Relaxed structures from a DFT study of the As vacancy at the As core of the 30° Shockley partial in GaAs (F-43m)

They can include metastable forms and reference structures, such as a clean host or a free molecule. Learned potentials proposed many of the starting structures, and made any amorphous part.

The defect in the dipole's cell (As287Ga288, charge +1), relaxed in r2SCAN:
575
Lattice="21.4436 -19.6645 0.9696 20.3312 19.6645 -0.8532 0 0 16.0337" pbc="T T T"
As 12.498 9.411 -0.368
Ga 28.726 10.224 -0.278
As 17.195 6.134 -0.193
As 24.153 6.123 -0.153
Ga 19.518 6.943 -0.155
Ga 26.459 6.935 -0.203
As 19.492 9.396 -0.164
As 26.429 9.39 -0.204
Ga 14.833 10.217 -0.238
Ga 21.81 10.209 -0.155
As 14.859 12.677 -0.206
Ga 24.22 3.669 -0.102
As 21.813 12.665 -0.115
Ga 17.191 13.488 -0.129
Ga 24.123 13.482 -0.145
As 24.155 15.941 -0.055
As 17.256 15.943 -0.04
Ga 19.585 16.777 -0.011
Ga 26.862 -2.858 0.23
Ga 13.02 -2.917 0.279
As 31.645 -3.585 0.392
Ga 10.731 -6.277 0.492
Ga 31.625 -6.065 0.491
As 10.748 -3.83 0.453
As 8.397 -6.998 0.607
Ga 6.122 -2.903 0.711
Ga 34.002 -2.807 0.862
As 6.303 -0.431 0.876
Ga 3.998 0.432 1.002
As 41.229 -0.424 1.11
Ga 38.936 0.413 1.168
As 4.228 2.886 1.209
Ga 6.574 3.704 1.242
As 34.165 -0.366 1.284
As 6.637 6.154 1.367
Ga 34.489 3.745 1.509
As 34.526 6.188 1.539
Ga 8.983 6.932 1.537
As 11.354 2.792 1.628
Ga 11.33 10.255 1.61
As 32.19 2.994 1.677
As 13.67 6.109 1.706
Ga 29.908 6.99 1.676
As 29.892 9.432 1.701
Ga 13.728 3.646 1.772
Ga 27.679 3.675 1.849
As 27.622 6.132 1.792
Ga 16.008 6.931 1.796
As 15.995 9.39 1.78
As 22.961 9.387 1.846
Ga 18.323 10.206 1.837
Ga 25.272 10.192 1.811
As 25.255 12.649 1.848
Ga 11.871 0.423 1.864
As 18.431 2.856 1.895
As 25.382 2.854 1.906
Ga 20.746 3.67 1.911
As 20.679 6.122 1.857
Ga 22.993 6.933 1.852
As 18.34 12.664 1.877
Ga 20.659 13.484 1.899
As 23.218 -0.421 2.037
As 30.044 -0.409 1.952
Ga 25.52 0.401 2.002
As 20.71 15.941 1.987
Ga 23.022 16.777 1.972
As 16.277 -0.421 2.083
Ga 18.579 0.41 2.052
As 18.732 -16.788 2.213
Ga 21.041 -15.956 2.18
Ga 21.104 -6.138 2.249
As 21.045 -3.686 2.177
Ga 16.427 -2.871 2.2
Ga 23.358 -2.871 2.182
As 21.106 -13.502 2.253
Ga 16.498 -12.672 2.314
Ga 23.424 -12.681 2.261
As 16.504 -10.222 2.334
As 23.45 -10.226 2.286
Ga 18.812 -9.407 2.288
Ga 25.773 -9.411 2.327
As 18.792 -6.955 2.266
As 25.768 -6.955 2.3
Ga 14.168 -6.174 2.347
As 14.135 -3.719 2.289
As 28.053 -3.678 2.278
Ga 30.375 -2.821 2.318
Ga 28.094 -6.134 2.371
Ga 32.171 0.653 2.378
As 30.451 -10.258 2.476
Ga 11.878 -9.451 2.469
As 11.868 -7.002 2.502
As 32.795 -6.934 2.531
Ga 9.566 -3.413 2.503
Ga 7.23 -6.236 2.634
As 7.21 -3.752 2.704
Ga 35.137 -6.15 2.756
As 35.193 -3.693 2.845
Ga 37.548 -2.89 2.942
As 2.85 -0.422 2.986
Ga 0.555 0.424 3.038
Ga 7.084 0.548 2.957
As 37.793 -0.437 3.153
Ga 35.509 0.366 3.249
As 7.771 2.859 3.275
As 35.617 2.855 3.464
Ga 10.191 3.57 3.621
As 10.154 6.056 3.578
Ga 33.379 6.984 3.564
As 12.491 9.397 3.641
Ga 31.083 3.843 3.692
As 31.05 6.259 3.684
Ga 12.488 6.922 3.689
Ga 28.734 10.203 3.729
As 14.907 2.843 3.823
As 28.841 2.859 3.841
As 17.181 6.116 3.817
Ga 26.464 6.938 3.803
As 19.485 9.386 3.843
As 26.429 9.391 3.805
Ga 14.825 10.215 3.772
As 14.847 12.678 3.804
As 21.916 2.851 3.925
Ga 17.247 3.662 3.877
Ga 24.22 3.666 3.904
As 24.157 6.12 3.854
Ga 19.508 6.931 3.853
Ga 21.803 10.2 3.854
As 21.808 12.658 3.893
Ga 17.179 13.486 3.884
Ga 24.119 13.471 3.875
As 19.765 -0.42 4.045
Ga 15.006 0.398 4.022
Ga 22.062 0.402 4.031
Ga 28.914 0.378 3.977
As 17.234 15.942 3.98
As 24.153 15.933 3.951
Ga 19.56 16.776 4.005
As 12.618 -0.465 4.087
As 26.628 -0.423 4.05
As 22.184 -16.781 4.179
Ga 17.577 -15.965 4.235
Ga 24.509 -15.948 4.189
As 17.583 -3.693 4.205
As 24.532 -3.692 4.211
Ga 19.884 -2.871 4.172
Ga 26.85 -2.867 4.246
As 17.639 -13.506 4.301
As 24.582 -13.495 4.269
Ga 19.948 -12.683 4.265
Ga 26.91 -12.678 4.33
As 19.966 -10.227 4.29
As 26.95 -10.219 4.347
Ga 22.281 -9.41 4.286
As 15.335 -6.971 4.337
As 22.267 -6.956 4.264
Ga 17.638 -6.146 4.272
Ga 24.587 -6.144 4.288
Ga 12.96 -2.903 4.269
As 13.051 -10.244 4.443
Ga 15.352 -9.42 4.352
As 29.3 -6.933 4.402
As 31.662 -3.583 4.397
Ga 29.285 -9.405 4.452
Ga 10.686 -6.216 4.521
Ga 31.631 -6.066 4.496
As 8.382 -7.008 4.625
As 10.672 -3.715 4.59
Ga 6.128 -2.929 4.78
Ga 34.042 -2.845 4.855
Ga 32.256 0.648 4.862
As 6.299 -0.461 4.975
Ga 3.983 0.432 5.009
As 41.161 -0.423 5.137
Ga 38.869 0.414 5.208
As 4.226 2.883 5.222
As 34.38 -0.432 5.279
Ga 6.571 3.698 5.294
As 6.637 6.152 5.369
Ga 34.51 3.75 5.488
As 34.534 6.191 5.549
Ga 8.984 6.928 5.55
As 32.228 2.973 5.64
Ga 11.328 10.255 5.618
As 11.384 2.781 5.709
As 13.674 6.112 5.724
Ga 29.903 6.996 5.715
As 29.89 9.434 5.725
Ga 13.727 3.652 5.803
Ga 27.671 3.678 5.828
As 27.616 6.134 5.802
Ga 16.009 6.934 5.806
As 15.996 9.391 5.786
Ga 18.324 10.204 5.845
Ga 25.265 10.185 5.822
As 30.243 -0.352 5.946
As 18.43 2.854 5.9
As 25.375 2.853 5.915
Ga 20.746 3.666 5.916
As 20.678 6.118 5.863
Ga 22.991 6.927 5.857
As 22.956 9.38 5.854
As 25.251 12.637 5.864
As 18.34 12.66 5.882
Ga 20.658 13.481 5.906
As 16.265 -0.426 6.009
Ga 18.571 0.405 6.006
Ga 25.484 0.4 6.04
As 20.706 15.938 5.988
Ga 23.015 16.774 5.982
As 23.193 -0.424 6.062
As 18.715 -16.787 6.226
Ga 21.028 -15.953 6.193
As 21.042 -3.688 6.193
Ga 16.413 -2.875 6.192
Ga 23.354 -2.874 6.194
Ga 11.585 0.372 6.218
As 21.099 -13.499 6.263
Ga 16.504 -12.67 6.321
Ga 23.417 -12.674 6.273
As 16.506 -10.221 6.348
As 23.45 -10.219 6.294
Ga 18.813 -9.407 6.3
Ga 25.775 -9.403 6.339
As 18.791 -6.955 6.281
As 25.776 -6.946 6.308
Ga 14.17 -6.168 6.339
Ga 21.102 -6.14 6.262
As 14.12 -3.712 6.27
As 28.077 -3.659 6.282
Ga 30.403 -2.784 6.316
Ga 28.106 -6.12 6.377
As 30.451 -10.261 6.48
Ga 11.881 -9.469 6.454
As 11.881 -7.027 6.471
As 32.791 -6.934 6.541
Ga 7.22 -6.234 6.656
Ga 9.492 -3.015 6.676
Ga 35.132 -6.149 6.776
As 7.208 -3.79 6.752
As 35.177 -3.69 6.88
Ga 37.526 -2.878 6.964
As 2.825 -0.423 6.981
Ga 0.546 0.426 7.023
Ga 7.329 0.465 7.033
As 37.71 -0.418 7.209
As 9.489 -0.613 7.258
Ga 35.413 0.444 7.339
As 7.75 2.875 7.305
As 35.599 2.902 7.485
Ga 10.148 3.615 7.627
As 10.154 6.089 7.595
Ga 33.373 6.985 7.575
As 12.495 9.41 7.649
Ga 31.086 3.724 7.678
As 31.07 6.177 7.684
Ga 12.49 6.939 7.7
Ga 28.722 10.215 7.74
As 14.948 2.852 7.835
As 28.813 2.883 7.84
As 17.196 6.132 7.825
Ga 26.457 6.93 7.814
As 26.426 9.382 7.814
Ga 14.831 10.216 7.78
As 14.856 12.675 7.811
Ga 29.001 0.438 7.911
As 21.911 2.849 7.934
Ga 17.263 3.683 7.886
Ga 24.217 3.666 7.914
As 24.15 6.118 7.864
Ga 19.518 6.94 7.861
As 19.489 9.392 7.853
Ga 21.805 10.203 7.863
As 21.804 12.659 7.903
Ga 17.188 13.487 7.889
Ga 24.112 13.472 7.883
As 19.713 -0.417 8.049
As 26.701 -0.411 8.027
Ga 15.205 0.413 8.031
Ga 22.019 0.397 8.042
As 17.249 15.942 7.978
As 24.132 15.928 7.964
Ga 19.576 16.777 8.014
As 12.958 -0.463 8.088
As 22.18 -16.78 8.183
Ga 24.503 -15.943 8.202
As 17.562 -3.687 8.211
As 24.542 -3.684 8.217
Ga 19.867 -2.867 8.179
Ga 26.862 -2.858 8.247
Ga 17.577 -15.959 8.252
As 17.638 -13.502 8.314
As 24.581 -13.492 8.274
Ga 19.947 -12.681 8.278
Ga 26.913 -12.684 8.341
As 19.969 -10.226 8.3
Ga 22.284 -9.407 8.297
As 15.317 -6.963 8.347
As 22.273 -6.953 8.272
Ga 17.623 -6.141 8.281
Ga 24.593 -6.137 8.295
Ga 12.987 -2.921 8.289
As 26.95 -10.223 8.354
Ga 15.34 -9.416 8.36
As 29.296 -6.935 8.41
As 31.646 -3.585 8.409
As 13.033 -10.229 8.46
Ga 29.284 -9.407 8.458
Ga 10.727 -6.311 8.505
Ga 31.625 -6.066 8.507
As 10.759 -3.899 8.513
As 8.392 -7.014 8.631
Ga 6.089 -2.9 8.775
Ga 34.003 -2.807 8.88
As 6.127 -0.427 8.937
Ga 3.892 0.453 9.026
As 41.209 -0.424 9.146
Ga 38.923 0.412 9.194
As 4.214 2.894 9.232
As 34.17 -0.366 9.303
Ga 6.573 3.702 9.305
As 6.634 6.156 9.388
Ga 34.489 3.746 9.529
As 34.526 6.189 9.563
Ga 8.98 6.943 9.563
Ga 11.33 10.26 9.627
As 11.429 2.817 9.677
As 32.191 2.994 9.695
As 13.692 6.137 9.726
Ga 29.908 6.992 9.694
As 29.892 9.434 9.721
As 9.582 -0.616 9.786
Ga 13.747 3.683 9.796
As 27.621 6.133 9.81
Ga 16.022 6.95 9.815
As 16.004 9.405 9.798
Ga 25.272 10.199 9.827
As 18.436 2.858 9.912
As 25.38 2.854 9.923
Ga 20.749 3.672 9.927
Ga 27.679 3.675 9.867
As 20.682 6.124 9.874
Ga 22.994 6.935 9.869
As 22.963 9.388 9.862
Ga 18.33 10.214 9.855
As 18.343 12.67 9.895
As 25.266 12.651 9.864
Ga 20.662 13.487 9.919
As 23.214 -0.42 10.048
As 30.046 -0.408 9.97
Ga 11.773 0.401 10.027
Ga 25.517 0.401 10.016
As 20.71 15.943 10.007
Ga 23.022 16.779 9.997
As 16.285 -0.416 10.086
Ga 18.581 0.41 10.056
As 18.724 -16.788 10.233
Ga 21.032 -15.953 10.203
As 21.042 -3.685 10.193
Ga 16.413 -2.868 10.214
Ga 23.355 -2.87 10.198
As 21.102 -13.499 10.272
Ga 16.498 -12.671 10.333
Ga 23.42 -12.677 10.284
As 23.448 -10.223 10.305
Ga 18.811 -9.406 10.306
Ga 25.772 -9.407 10.346
As 18.791 -6.954 10.284
As 25.768 -6.953 10.317
Ga 21.102 -6.138 10.266
As 14.123 -3.708 10.304
As 28.054 -3.677 10.295
Ga 30.375 -2.821 10.334
As 16.503 -10.221 10.353
Ga 14.159 -6.161 10.36
Ga 28.094 -6.132 10.387
Ga 9.563 -3.003 10.444
Ga 32.173 0.653 10.397
As 30.45 -10.25 10.491
Ga 11.876 -9.442 10.492
As 11.865 -6.998 10.526
As 32.796 -6.93 10.548
Ga 7.234 -6.199 10.648
As 7.258 -3.755 10.709
Ga 35.138 -6.148 10.774
Ga 7.499 0.417 10.807
As 35.193 -3.691 10.863
Ga 37.549 -2.889 10.964
As 2.831 -0.422 11.03
Ga 0.548 0.425 11.074
As 37.794 -0.437 11.184
Ga 35.51 0.365 11.274
As 7.801 2.836 11.281
As 35.616 2.855 11.484
Ga 10.176 3.608 11.604
As 10.165 6.088 11.592
Ga 33.376 6.993 11.587
Ga 31.083 3.845 11.709
As 31.049 6.261 11.702
Ga 12.496 6.942 11.704
As 12.498 9.413 11.658
Ga 28.737 10.226 11.744
As 14.937 2.863 11.838
As 17.196 6.131 11.834
Ga 26.466 6.947 11.82
As 26.434 9.401 11.821
Ga 14.832 10.226 11.789
As 14.852 12.687 11.823
As 21.917 2.855 11.942
As 28.841 2.86 11.858
Ga 17.261 3.679 11.895
Ga 24.221 3.67 11.922
As 24.16 6.125 11.871
Ga 19.518 6.942 11.87
As 19.495 9.397 11.861
Ga 21.812 10.212 11.871
As 21.823 12.669 11.909
Ga 17.184 13.491 11.903
Ga 24.135 13.489 11.885
Ga 22.064 0.404 12.044
Ga 28.912 0.379 11.993
As 17.241 15.946 12
As 24.191 15.948 11.96
Ga 19.569 16.778 12.026
As 12.774 -0.431 12.119
As 19.77 -0.417 12.054
As 26.625 -0.422 12.066
Ga 15.08 0.419 12.056
As 22.181 -16.779 12.197
Ga 24.506 -15.944 12.211
As 17.579 -3.691 12.217
As 24.531 -3.69 12.227
Ga 19.881 -2.868 12.188
Ga 17.576 -15.964 12.255
As 17.639 -13.505 12.32
As 24.582 -13.491 12.288
Ga 19.947 -12.682 12.286
Ga 26.911 -12.673 12.349
As 19.965 -10.226 12.308
Ga 22.281 -9.408 12.305
As 22.266 -6.954 12.281
Ga 17.633 -6.142 12.288
Ga 24.587 -6.142 12.305
Ga 12.939 -2.88 12.286
Ga 26.849 -2.866 12.263
As 26.95 -10.215 12.364
Ga 15.349 -9.414 12.368
As 15.329 -6.965 12.351
As 29.3 -6.928 12.419
As 31.661 -3.582 12.414
As 13.047 -10.232 12.467
Ga 29.284 -9.399 12.468
Ga 10.673 -6.125 12.513
Ga 31.631 -6.063 12.513
As 10.641 -3.65 12.534
As 8.391 -6.987 12.633
Ga 6.173 -2.886 12.755
Ga 34.041 -2.845 12.874
As 6.434 -0.428 12.881
Ga 32.254 0.648 12.881
Ga 4.114 0.423 12.979
As 41.174 -0.423 13.176
Ga 38.879 0.415 13.238
As 4.25 2.88 13.223
As 34.377 -0.432 13.3
Ga 6.593 3.688 13.274
As 6.647 6.147 13.377
Ga 34.509 3.751 13.506
As 34.534 6.192 13.566
Ga 8.985 6.944 13.556
Ga 11.331 10.261 13.634
As 11.401 2.805 13.678
As 32.227 2.974 13.658
As 13.686 6.125 13.736
Ga 29.903 7.004 13.732
As 29.889 9.445 13.739
Ga 13.728 3.665 13.802
Ga 27.671 3.682 13.845
As 27.618 6.139 13.818
Ga 16.016 6.945 13.82
As 16.004 9.401 13.803
Ga 25.277 10.206 13.836
As 18.439 2.86 13.919
As 25.375 2.855 13.932
Ga 20.752 3.674 13.936
As 20.685 6.127 13.881
Ga 22.998 6.938 13.874
As 22.967 9.393 13.87
Ga 18.331 10.212 13.861
As 18.35 12.668 13.899
As 25.275 12.662 13.876
Ga 20.67 13.49 13.92
As 16.318 -0.421 14.033
As 30.24 -0.352 13.963
Ga 18.607 0.411 14.033
As 20.731 15.947 14.004
Ga 23.049 16.782 13.982
As 23.192 -0.422 14.08
Ga 11.557 0.372 14.103
Ga 25.483 0.401 14.057
As 18.718 -16.786 14.245
Ga 21.031 -15.954 14.212
As 21.041 -3.686 14.208
Ga 16.413 -2.873 14.208
Ga 23.353 -2.871 14.211
As 21.102 -13.5 14.282
Ga 16.503 -12.668 14.338
Ga 23.42 -12.674 14.291
As 23.451 -10.219 14.313
Ga 18.813 -9.405 14.317
As 18.789 -6.952 14.297
As 25.776 -6.945 14.325
Ga 21.101 -6.138 14.279
As 14.119 -3.712 14.278
As 28.076 -3.658 14.299
Ga 30.402 -2.784 14.333
As 16.505 -10.218 14.364
Ga 25.776 -9.402 14.356
Ga 14.166 -6.162 14.355
Ga 28.105 -6.119 14.395
As 30.452 -10.249 14.497
Ga 11.872 -9.433 14.473
As 11.862 -6.982 14.469
As 32.793 -6.929 14.559
Ga 9.532 -2.826 14.619
Ga 7.245 -6.185 14.659
As 7.272 -3.737 14.737
Ga 35.133 -6.146 14.793
As 35.179 -3.688 14.898
Ga 7.561 0.42 14.945
Ga 37.529 -2.878 14.982
As 2.925 -0.417 14.971
Ga 0.616 0.421 15.041
As 37.709 -0.418 15.229
As 7.757 2.864 15.293
As 9.709 -0.53 15.394
Ga 35.412 0.444 15.357
As 35.6 2.902 15.502
Ga 10.123 3.625 15.568
As 10.158 6.096 15.599
Ga 33.371 6.99 15.588
Ga 31.085 3.725 15.695
As 31.069 6.179 15.698
Ga 12.491 6.94 15.706
As 14.944 2.847 15.842
Ga 29 0.439 15.928
As 28.813 2.884 15.856
Ga 17.259 3.684 15.902
As 13.001 -0.477 15.995
As 26.699 -0.41 16.044
Ga 15.246 0.412 16.048
As 21.913 2.851 15.954
As 19.723 -0.415 16.08
Ga 22.027 0.399 16.068
As 22.198 -16.782 16.196
Ga 24.522 -15.953 16.2
As 17.565 -3.687 16.226
As 24.542 -3.683 16.234
Ga 19.871 -2.866 16.198
Ga 17.579 -15.959 16.269
As 17.639 -13.502 16.33
As 24.589 -13.499 16.288
Ga 19.948 -12.681 16.294
Ga 26.92 -12.688 16.344
As 19.969 -10.226 16.316
Ga 22.284 -9.407 16.313
As 22.273 -6.953 16.289
Ga 17.624 -6.141 16.299
Ga 24.593 -6.137 16.312
As 26.952 -10.226 16.37
Ga 15.34 -9.416 16.376
As 15.317 -6.963 16.36
As 29.296 -6.934 16.429
As 13.03 -10.222 16.467
Ga 29.285 -9.407 16.476
